Relaxed structures: amorphous Zr0.7Be0.3O1.7 on 4H-SiC

The learned potential PET-MAD made the insulator by melting and quenching. DFT then relaxed each cell, the stacks only partly.

A periodic stack with two interfaces, and hydrogen caps where the channel is cut (Be11C120H24O75Si120Zr26), relaxed in r2SCAN:
376
Lattice="9.2284 5.328 0 -9.2284 5.328 0 0 0 43.4218" pbc="T T T"
Si -1.575 7.973 0.03
Si 4.591 2.655 0.072
Si -3.083 5.337 0.121
Si 6.101 5.394 0.054
C -0.01 1.765 0.588
C -1.537 4.431 0.625
C 1.517 4.425 0.565
C 4.588 4.451 0.633
C 7.673 4.455 0.568
C -6.167 7.079 0.62
C -0.016 7.096 0.611
C 3.083 7.112 0.558
C 1.561 9.748 0.595
C -3.083 1.812 0.662
C -4.625 4.447 0.656
C -3.089 7.109 0.688
Si -3.078 1.785 2.529
Si -0.002 1.774 2.495
Si -7.68 4.435 2.496
Si -4.623 4.439 2.528
Si -1.532 4.435 2.515
Si 1.533 4.435 2.483
Si 4.605 4.445 2.517
Si 7.689 4.443 2.499
Si -6.157 7.094 2.508
Si -3.076 7.106 2.547
Si -0.002 7.1 2.504
Si 3.079 7.106 2.484
C -1.538 0.888 3.142
C 1.538 0.888 3.142
C -6.152 3.552 3.142
C -3.076 3.552 3.142
C 0 3.552 3.142
C 3.076 3.552 3.142
C 6.152 3.552 3.142
C -4.614 6.216 3.142
C -1.538 6.216 3.142
C 1.538 6.216 3.142
C 4.614 6.216 3.142
C 0 8.88 3.142
Si -1.538 0.888 5.036
Si 1.538 0.888 5.036
Si -6.152 3.552 5.036
Si -3.076 3.552 5.036
Si 0 3.552 5.036
Si 3.076 3.552 5.036
Si 6.152 3.552 5.036
Si -4.614 6.216 5.036
Si -1.538 6.216 5.036
Si 1.538 6.216 5.036
Si 4.614 6.216 5.036
Si 0 8.88 5.036
C -3.076 1.776 5.666
C 0 1.776 5.666
C 3.076 1.776 5.666
C -7.69 4.44 5.666
C -4.614 4.44 5.666
C -1.538 4.44 5.666
C 1.538 4.44 5.666
C 4.614 4.44 5.666
C 7.69 4.44 5.666
C -3.076 7.104 5.666
C 0 7.104 5.666
C 3.076 7.104 5.666
Si -3.076 1.776 7.554
Si 0 1.776 7.554
Si 3.076 1.776 7.554
Si -7.69 4.44 7.554
Si -4.614 4.44 7.554
Si -1.538 4.44 7.554
Si 1.538 4.44 7.554
Si 4.614 4.44 7.554
Si 7.69 4.44 7.554
Si -3.076 7.104 7.554
Si 0 7.104 7.554
Si 3.076 7.104 7.554
C 0 0 8.178
C -4.614 2.664 8.178
C -1.538 2.664 8.178
C 1.538 2.664 8.178
C 4.614 2.664 8.178
C -6.152 5.328 8.178
C -3.076 5.328 8.178
C 0 5.328 8.178
C 3.076 5.328 8.178
C 6.152 5.328 8.178
C -1.538 7.992 8.178
C 1.538 7.992 8.178
Si 0 0 10.071
Si -4.614 2.664 10.071
Si -1.538 2.664 10.071
Si 1.538 2.664 10.071
Si 4.614 2.664 10.071
Si -6.152 5.328 10.071
Si -3.076 5.328 10.071
Si 0 5.328 10.071
Si 3.076 5.328 10.071
Si 6.152 5.328 10.071
Si -1.538 7.992 10.071
Si 1.538 7.992 10.071
C -3.076 1.776 10.702
C 0 1.776 10.702
C 3.076 1.776 10.702
C -7.69 4.44 10.702
C -4.614 4.44 10.702
C -1.538 4.44 10.702
C 1.538 4.44 10.702
C 4.614 4.44 10.702
C 7.69 4.44 10.702
C -3.076 7.104 10.702
C 0 7.104 10.702
C 3.076 7.104 10.702
H -3.076 1.776 11.772
H 0 1.776 11.772
H 3.076 1.776 11.772
H -7.69 4.44 11.772
H -4.614 4.44 11.772
H -1.538 4.44 11.772
H 1.538 4.44 11.772
H 4.614 4.44 11.772
H 7.69 4.44 11.772
H -3.076 7.104 11.772
H 0 7.104 11.772
H 3.076 7.104 11.772
H -3.076 1.776 15.632
H 0 1.776 15.632
H 3.076 1.776 15.632
H -7.69 4.44 15.632
H -4.614 4.44 15.632
H -1.538 4.44 15.632
H 1.538 4.44 15.632
H 4.614 4.44 15.632
H 7.69 4.44 15.632
H -3.076 7.104 15.632
H 0 7.104 15.632
H 3.076 7.104 15.632
C -3.076 1.776 16.702
C 0 1.776 16.702
C 3.076 1.776 16.702
C -7.69 4.44 16.702
C -4.614 4.44 16.702
C -1.538 4.44 16.702
C 1.538 4.44 16.702
C 4.614 4.44 16.702
C 7.69 4.44 16.702
C -3.076 7.104 16.702
C 0 7.104 16.702
C 3.076 7.104 16.702
Si 0 0 17.333
Si -4.614 2.664 17.333
Si -1.538 2.664 17.333
Si 1.538 2.664 17.333
Si 4.614 2.664 17.333
Si -6.152 5.328 17.333
Si -3.076 5.328 17.333
Si 0 5.328 17.333
Si 3.076 5.328 17.333
Si 6.152 5.328 17.333
Si -1.538 7.992 17.333
Si 1.538 7.992 17.333
C 0 0 19.227
C -4.614 2.664 19.227
C -1.538 2.664 19.227
C 1.538 2.664 19.227
C 4.614 2.664 19.227
C -6.152 5.328 19.227
C -3.076 5.328 19.227
C 0 5.328 19.227
C 3.076 5.328 19.227
C 6.152 5.328 19.227
C -1.538 7.992 19.227
C 1.538 7.992 19.227
Si -3.076 1.776 19.85
Si 0 1.776 19.85
Si 3.076 1.776 19.85
Si -7.69 4.44 19.85
Si -4.614 4.44 19.85
Si -1.538 4.44 19.85
Si 1.538 4.44 19.85
Si 4.614 4.44 19.85
Si 7.69 4.44 19.85
Si -3.076 7.104 19.85
Si 0 7.104 19.85
Si 3.076 7.104 19.85
C -3.076 1.776 21.738
C 0 1.776 21.738
C 3.076 1.776 21.738
C -7.69 4.44 21.738
C -4.614 4.44 21.738
C -1.538 4.44 21.738
C 1.538 4.44 21.738
C 4.614 4.44 21.738
C 7.69 4.44 21.738
C -3.076 7.104 21.738
C 0 7.104 21.738
C 3.076 7.104 21.738
Si -1.538 0.888 22.369
Si 1.538 0.888 22.369
Si -6.152 3.552 22.369
Si -3.076 3.552 22.369
Si 0 3.552 22.369
Si 3.076 3.552 22.369
Si 6.152 3.552 22.369
Si -4.614 6.216 22.369
Si -1.538 6.216 22.369
Si 1.538 6.216 22.369
Si 4.614 6.216 22.369
Si 0 8.88 22.369
C -1.538 0.888 24.262
C 1.538 0.888 24.262
C -6.152 3.552 24.262
C -3.076 3.552 24.262
C 0 3.552 24.262
C 3.076 3.552 24.262
C 6.152 3.552 24.262
C -4.614 6.216 24.262
C -1.538 6.216 24.262
C 1.538 6.216 24.262
C 4.614 6.216 24.262
C 0 8.88 24.262
Si -3.077 1.779 24.863
Si -0.001 1.773 24.89
Si -7.687 4.44 24.899
Si -4.614 4.441 24.902
Si -1.535 4.449 24.881
Si 1.541 4.44 24.878
Si 4.623 4.439 24.908
Si -6.147 7.097 24.867
Si -3.076 7.098 24.9
Si 0 7.105 24.939
Si 3.069 7.103 24.904
Si -1.537 9.767 24.904
C -3.072 1.798 26.715
C -6.135 7.089 26.728
C 0 1.777 26.796
C -7.675 4.448 26.792
C -4.612 4.439 26.816
C 1.558 4.43 26.756
C 4.647 4.439 26.834
C -1.518 4.469 26.755
C -3.079 7.087 26.791
C 3.062 7.098 26.805
C -1.527 9.771 26.804
C 0.002 7.107 26.892
Si 1.574 2.649 27.331
Si -1.556 2.706 27.334
Si -6.151 5.34 27.42
Si -3.053 5.312 27.426
Si 0.038 5.293 27.435
Si 3.079 5.313 27.388
Si 6.196 5.389 27.411
Si -4.616 7.96 27.402
Si 4.621 7.971 27.37
Si 0.02 10.642 27.404
Si -1.579 7.999 27.475
Si 1.548 8.024 27.506
O 1.806 2.58 28.955
O -1.629 2.805 28.96
O 6.27 5.678 29.035
O 4.611 7.904 29.01
O 0.137 5.047 29.067
O -3.013 5.211 29.087
O 3.072 5.244 29.05
O -9.189 5.309 29.072
O -6.145 5.466 29.106
O -4.748 7.77 29.054
O -1.837 8.051 29.081
O 1.602 8.235 29.126
Be -6.166 7.077 29.665
Zr -1.139 1.258 30.25
Zr 4.529 5.946 30.345
Zr -4.628 4.167 30.43
Zr 1.653 3.995 30.548
Zr -1.38 4.602 30.516
Zr -3.191 7.701 30.553
Zr 1.269 9.519 30.7
O -0.171 2.905 30.944
O 5.597 4.274 31.018
O 2.713 2.258 31.223
O -4.345 6.098 31.154
O -2.952 3.775 31.41
O -1.734 6.499 31.393
O 4.091 7.627 31.419
O 3.087 4.993 31.545
O 0.109 0.261 31.663
O -6.263 4.669 31.741
O 0.391 5.105 31.751
O 6.845 6.401 31.801
O 0.664 8.183 31.962
Be 6.127 4.984 32.347
Zr -5.521 6.543 32.713
Zr -0.225 6.689 32.811
Be 3.556 4.934 33.015
O -4.042 7.817 32.972
O 7.21 4.238 33.178
O 4.919 5.607 33.186
Zr 4.783 7.656 33.331
Zr -0.883 0.752 33.442
Be -2.679 8.245 33.601
O 0.581 2.098 33.953
O -3.764 4.17 34.124
Be -2.295 3.681 34.236
O -1.057 4.523 34.23
O 2.592 4.693 34.154
O -1.757 7.157 34.197
O -2.407 2.068 34.323
O 3.275 7.427 34.442
O 0.73 6.273 34.649
Zr 0.862 3.883 34.788
O -5.395 6.07 34.898
Be 2.37 6.221 34.921
Be -4.101 5.198 35.214
O 8.264 5.35 35.344
Zr -1.072 6.178 35.855
Zr 6.615 6.394 36.266
O -2.914 5.273 36.389
O 1.442 8.664 36.394
O 2.051 3.167 36.472
O 5.291 4.845 36.494
O 2.714 6.023 36.505
O -0.02 4.609 36.633
O 1.023 0.99 36.91
Zr -6.133 6.395 36.903
O -1.288 7.967 36.912
O 5.108 7.647 37.019
Zr 0.091 9.909 36.995
O -4.705 7.831 37.118
O -1.542 2.577 37.164
Zr 3.031 7.928 37.291
O -5.366 4.58 37.406
Zr 3.38 4.401 37.458
Zr -2.986 8.693 37.72
O 7.461 5.28 37.796
Zr 0.431 3.011 37.954
Zr -3.125 3.818 37.99
O 2.472 1.776 38.847
O 1.736 4.449 38.888
O 4.769 4.355 39.058
O 2.695 7.162 39.081
O 0.91 9.854 39.105
O -1.238 4.156 39.295
Be 7.555 6.017 39.268
O -2.856 7.487 39.435
O -0.225 1.721 39.544
O -2.705 1.896 39.649
O -3.731 4.714 39.677
O -0.154 6.915 39.661
O 7.506 4.586 40.025
Be -1.369 2.719 40.18
Zr 1.644 5.959 40.289
Zr -1.883 5.872 40.356
Zr -7.574 6.282 40.408
Zr -0.073 8.802 40.489
Zr 5.71 3.812 40.699
Be -4.391 4.501 41.133
Be -3.184 1.874 41.172
O 1.565 2.425 41.75
O -5.963 5.237 41.673
O -0.13 5.35 41.712
O 2.929 5.356 41.725
O 1.387 7.875 41.724
O -1.714 2.591 41.762
O -4.363 2.894 41.753
O 5.904 5.617 41.837
O -1.689 7.929 41.79
O 0.249 10.508 41.768
O 4.619 2.693 41.875
O -3.157 5.35 41.907
Si 1.538 2.631 43.372
Si -4.595 2.705 43.401
Si -1.549 2.66 43.396
Si -9.196 5.312 43.404
Si -6.123 5.312 43.357
Si -0.029 5.319 43.366
Si 3.049 5.325 43.359
Si 1.522 7.968 43.375

A periodic stack with two interfaces, and hydrogen caps where the channel is cut (Be11C120H24O75Si120Zr26), relaxed in r2SCAN:
376
Lattice="9.2284 5.328 0 -9.2284 5.328 0 0 0 43.8593" pbc="T T T"
Si 1.506 2.668 0.021
Si 6.152 5.324 0.056
Si -1.539 7.999 0.33
C -3.058 1.783 0.612
C -0.013 1.777 0.633
C 3.058 1.767 0.593
C -4.622 4.431 0.563
C -1.53 4.456 0.593
C 1.55 4.456 0.608
C 4.603 4.457 0.64
C 7.707 4.452 0.633
C -3.103 7.115 0.563
C 0.012 7.116 0.625
C 3.085 7.126 0.557
C -7.695 4.442 0.667
Si -3.076 1.783 2.498
Si 0 1.775 2.509
Si 3.068 1.772 2.489
Si -7.686 4.442 2.516
Si -4.619 4.429 2.471
Si -1.536 4.435 2.49
Si 1.543 4.44 2.499
Si 4.601 4.445 2.513
Si -3.088 7.101 2.529
Si 0.008 7.104 2.545
Si 3.085 7.112 2.478
Si 7.699 4.447 2.552
C -1.538 0.888 3.142
C 1.538 0.888 3.142
C -6.152 3.552 3.142
C -3.076 3.552 3.142
C 0 3.552 3.142
C 3.076 3.552 3.142
C 6.152 3.552 3.142
C -4.614 6.216 3.142
C -1.538 6.216 3.142
C 1.538 6.216 3.142
C 4.614 6.216 3.142
C 0 8.88 3.142
Si -1.538 0.888 5.036
Si 1.538 0.888 5.036
Si -6.152 3.552 5.036
Si -3.076 3.552 5.036
Si 0 3.552 5.036
Si 3.076 3.552 5.036
Si 6.152 3.552 5.036
Si -4.614 6.216 5.036
Si -1.538 6.216 5.036
Si 1.538 6.216 5.036
Si 4.614 6.216 5.036
Si 0 8.88 5.036
C -3.076 1.776 5.666
C 0 1.776 5.666
C 3.076 1.776 5.666
C -7.69 4.44 5.666
C -4.614 4.44 5.666
C -1.538 4.44 5.666
C 1.538 4.44 5.666
C 4.614 4.44 5.666
C 7.69 4.44 5.666
C -3.076 7.104 5.666
C 0 7.104 5.666
C 3.076 7.104 5.666
Si -3.076 1.776 7.554
Si 0 1.776 7.554
Si 3.076 1.776 7.554
Si -7.69 4.44 7.554
Si -4.614 4.44 7.554
Si -1.538 4.44 7.554
Si 1.538 4.44 7.554
Si 4.614 4.44 7.554
Si 7.69 4.44 7.554
Si -3.076 7.104 7.554
Si 0 7.104 7.554
Si 3.076 7.104 7.554
C 0 0 8.178
C -4.614 2.664 8.178
C -1.538 2.664 8.178
C 1.538 2.664 8.178
C 4.614 2.664 8.178
C -6.152 5.328 8.178
C -3.076 5.328 8.178
C 0 5.328 8.178
C 3.076 5.328 8.178
C 6.152 5.328 8.178
C -1.538 7.992 8.178
C 1.538 7.992 8.178
Si 0 0 10.071
Si -4.614 2.664 10.071
Si -1.538 2.664 10.071
Si 1.538 2.664 10.071
Si 4.614 2.664 10.071
Si -6.152 5.328 10.071
Si -3.076 5.328 10.071
Si 0 5.328 10.071
Si 3.076 5.328 10.071
Si 6.152 5.328 10.071
Si -1.538 7.992 10.071
Si 1.538 7.992 10.071
C -3.076 1.776 10.702
C 0 1.776 10.702
C 3.076 1.776 10.702
C -7.69 4.44 10.702
C -4.614 4.44 10.702
C -1.538 4.44 10.702
C 1.538 4.44 10.702
C 4.614 4.44 10.702
C 7.69 4.44 10.702
C -3.076 7.104 10.702
C 0 7.104 10.702
C 3.076 7.104 10.702
H -3.076 1.776 11.772
H 0 1.776 11.772
H 3.076 1.776 11.772
H -7.69 4.44 11.772
H -4.614 4.44 11.772
H -1.538 4.44 11.772
H 1.538 4.44 11.772
H 4.614 4.44 11.772
H 7.69 4.44 11.772
H -3.076 7.104 11.772
H 0 7.104 11.772
H 3.076 7.104 11.772
H -3.076 1.776 15.632
H 0 1.776 15.632
H 3.076 1.776 15.632
H -7.69 4.44 15.632
H -4.614 4.44 15.632
H -1.538 4.44 15.632
H 1.538 4.44 15.632
H 4.614 4.44 15.632
H 7.69 4.44 15.632
H -3.076 7.104 15.632
H 0 7.104 15.632
H 3.076 7.104 15.632
C -3.076 1.776 16.702
C 0 1.776 16.702
C 3.076 1.776 16.702
C -7.69 4.44 16.702
C -4.614 4.44 16.702
C -1.538 4.44 16.702
C 1.538 4.44 16.702
C 4.614 4.44 16.702
C 7.69 4.44 16.702
C -3.076 7.104 16.702
C 0 7.104 16.702
C 3.076 7.104 16.702
Si 0 0 17.333
Si -4.614 2.664 17.333
Si -1.538 2.664 17.333
Si 1.538 2.664 17.333
Si 4.614 2.664 17.333
Si -6.152 5.328 17.333
Si -3.076 5.328 17.333
Si 0 5.328 17.333
Si 3.076 5.328 17.333
Si 6.152 5.328 17.333
Si -1.538 7.992 17.333
Si 1.538 7.992 17.333
C 0 0 19.227
C -4.614 2.664 19.227
C -1.538 2.664 19.227
C 1.538 2.664 19.227
C 4.614 2.664 19.227
C -6.152 5.328 19.227
C -3.076 5.328 19.227
C 0 5.328 19.227
C 3.076 5.328 19.227
C 6.152 5.328 19.227
C -1.538 7.992 19.227
C 1.538 7.992 19.227
Si -3.076 1.776 19.85
Si 0 1.776 19.85
Si 3.076 1.776 19.85
Si -7.69 4.44 19.85
Si -4.614 4.44 19.85
Si -1.538 4.44 19.85
Si 1.538 4.44 19.85
Si 4.614 4.44 19.85
Si 7.69 4.44 19.85
Si -3.076 7.104 19.85
Si 0 7.104 19.85
Si 3.076 7.104 19.85
C -3.076 1.776 21.738
C 0 1.776 21.738
C 3.076 1.776 21.738
C -7.69 4.44 21.738
C -4.614 4.44 21.738
C -1.538 4.44 21.738
C 1.538 4.44 21.738
C 4.614 4.44 21.738
C 7.69 4.44 21.738
C -3.076 7.104 21.738
C 0 7.104 21.738
C 3.076 7.104 21.738
Si -1.538 0.888 22.369
Si 1.538 0.888 22.369
Si -6.152 3.552 22.369
Si -3.076 3.552 22.369
Si 0 3.552 22.369
Si 3.076 3.552 22.369
Si 6.152 3.552 22.369
Si -4.614 6.216 22.369
Si -1.538 6.216 22.369
Si 1.538 6.216 22.369
Si 4.614 6.216 22.369
Si 0 8.88 22.369
C -1.538 0.888 24.262
C 1.538 0.888 24.262
C -6.152 3.552 24.262
C -3.076 3.552 24.262
C 0 3.552 24.262
C 3.076 3.552 24.262
C 6.152 3.552 24.262
C -4.614 6.216 24.262
C -1.538 6.216 24.262
C 1.538 6.216 24.262
C 4.614 6.216 24.262
C 0 8.88 24.262
Si 0.004 1.772 24.872
Si -4.616 4.433 24.91
Si -1.535 4.447 24.879
Si 1.535 4.441 24.897
Si 4.622 4.431 24.906
Si 7.686 4.437 24.901
Si -6.154 7.101 24.913
Si -3.071 7.101 24.889
Si 0.004 7.092 24.897
Si 3.071 7.101 24.901
Si 6.142 7.105 24.901
Si 1.537 9.765 24.915
C 0 1.769 26.732
C -4.62 4.42 26.816
C -1.532 4.446 26.753
C 1.533 4.432 26.794
C 4.633 4.407 26.813
C -6.158 7.093 26.833
C -3.055 7.083 26.757
C 0.009 7.072 26.787
C 3.055 7.079 26.788
C 6.126 7.107 26.814
C -1.546 9.757 26.803
C 1.53 9.755 26.833
Si -1.538 2.677 27.308
Si -0.018 0.012 27.409
Si 1.518 2.661 27.393
Si -3.063 5.312 27.395
Si 3.082 5.29 27.4
Si 6.154 5.324 27.421
Si -4.574 7.938 27.439
Si -1.52 7.964 27.403
Si 1.518 7.96 27.433
Si -6.149 5.312 27.459
Si -0.007 5.308 27.45
Si 4.557 7.975 27.467
O -1.397 2.766 28.941
O -0.159 0.17 29.036
O 1.315 2.769 29.046
O 3.201 5.248 29.031
O -3.028 5.342 29.028
O -1.365 7.89 29.015
O -0.039 5.182 29.137
O -6.12 5.264 29.107
O 6.16 5.501 29.103
O -4.457 7.751 29.052
O 1.458 7.933 29.101
O 4.321 7.876 29.117
Be -0.121 3.566 29.572
Zr -1.477 1.063 30.252
Zr 4.397 6.108 30.329
Zr -3.888 6.394 30.453
Zr -0.229 7.145 30.49
Zr 2.679 9.045 30.507
Zr 1.924 2.007 30.923
O -0.245 2.799 31.063
O 6.051 7.115 31.2
O -7.454 5.352 31.295
O -4.623 4.434 31.353
O -5.368 7.448 31.432
O -2.293 7.491 31.387
O 3.008 7.099 31.463
O 0.695 8.515 31.505
O 7.946 5.144 31.82
O 2.033 3.828 31.878
O 4.639 4.761 32.07
O 0.502 5.873 32.168
Be 3.555 3.508 32.27
Be 1.985 6.342 32.448
Zr -3.317 3.32 32.522
O -2.019 4.81 32.6
Zr -2.569 9.05 32.724
Zr 0.081 3.879 32.849
O 1.248 1.658 33.007
Zr 0.647 10.25 33.027
Be 4.294 5.547 33.532
O 2.201 9.151 33.74
O -1.348 2.622 33.806
O 3.542 3.023 33.759
O 2.66 6.07 33.888
O 5.066 6.962 33.943
O -3.04 7.46 34.018
O -1.034 9.252 33.952
Be 2.211 2.262 34.156
O -4.071 4.154 34.234
O 5.411 4.641 34.468
Zr -2.675 5.593 34.614
O 1.164 3.426 34.841
Zr 3.483 8.165 34.815
Be 5.948 6.021 34.897
O -0.801 5.077 35.023
O 0.381 0.378 35.132
Zr 4.646 2.827 35.374
O 0.279 7.58 35.367
Zr 1.081 5.867 35.461
Zr -0.548 2.146 35.596
O -6.374 6.941 35.586
O 7.07 6.155 35.885
Zr -0.482 9.33 35.99
O -4.009 6.28 36.109
Be 2.132 2.883 36.31
O -5.574 4.09 36.351
Be -5.551 5.725 36.404
O 2.727 7.028 36.514
O 3.312 3.891 36.672
O 1.007 2.535 37.325
O -1.522 2.93 37.328
O -1.824 8.732 37.349
O 0.937 5.283 37.38
O 4.905 6.085 37.578
O 0.877 8.928 37.578
O -0.51 0.331 37.866
O -6.298 5.693 37.901
Zr 6.76 6.484 38.032
Zr 3.074 5.451 38.063
Zr 2.75 8.79 38.094
Zr -0.193 4.014 38.593
Zr 1.176 1.047 38.785
Zr -0.83 9.137 39.056
Be -5.507 5.87 39.255
O 2.728 7.142 39.371
O -4.851 4.537 39.554
O -1.714 4.635 39.628
O 6.873 5.078 39.645
O -3.232 2.168 39.706
O 4.131 4.622 39.747
O 1.537 4.691 39.8
O 2.989 1.766 39.855
O 0.108 2.366 39.925
O -0.311 7.42 39.925
O 1.181 9.967 39.925
Zr -3.279 3.999 40.683
Zr 5.24 5.974 40.813
Zr 1.175 6.563 40.828
Zr 2.958 3.422 40.937
Be -0.061 2.423 41.481
Be -7.776 4.683 41.547
O 3.127 5.379 42.133
O 4.862 7.84 42.098
O -1.414 2.707 42.174
O 1.346 2.742 42.219
O 4.371 2.815 42.216
O -6.411 5.17 42.185
O -9.08 5.323 42.225
O -3.119 5.288 42.201
O 0.154 5.527 42.225
O 1.469 8.118 42.19
O 6.202 5.224 42.307
Si -4.573 2.651 43.747
Si -1.524 2.673 43.815
Si 4.556 2.704 43.825
Si -9.188 5.338 43.833
Si -6.189 5.304 43.77
Si -3.084 5.31 43.811
Si 0.013 5.34 43.825
Si 3.085 5.353 43.805
Si 1.549 8.046 43.835
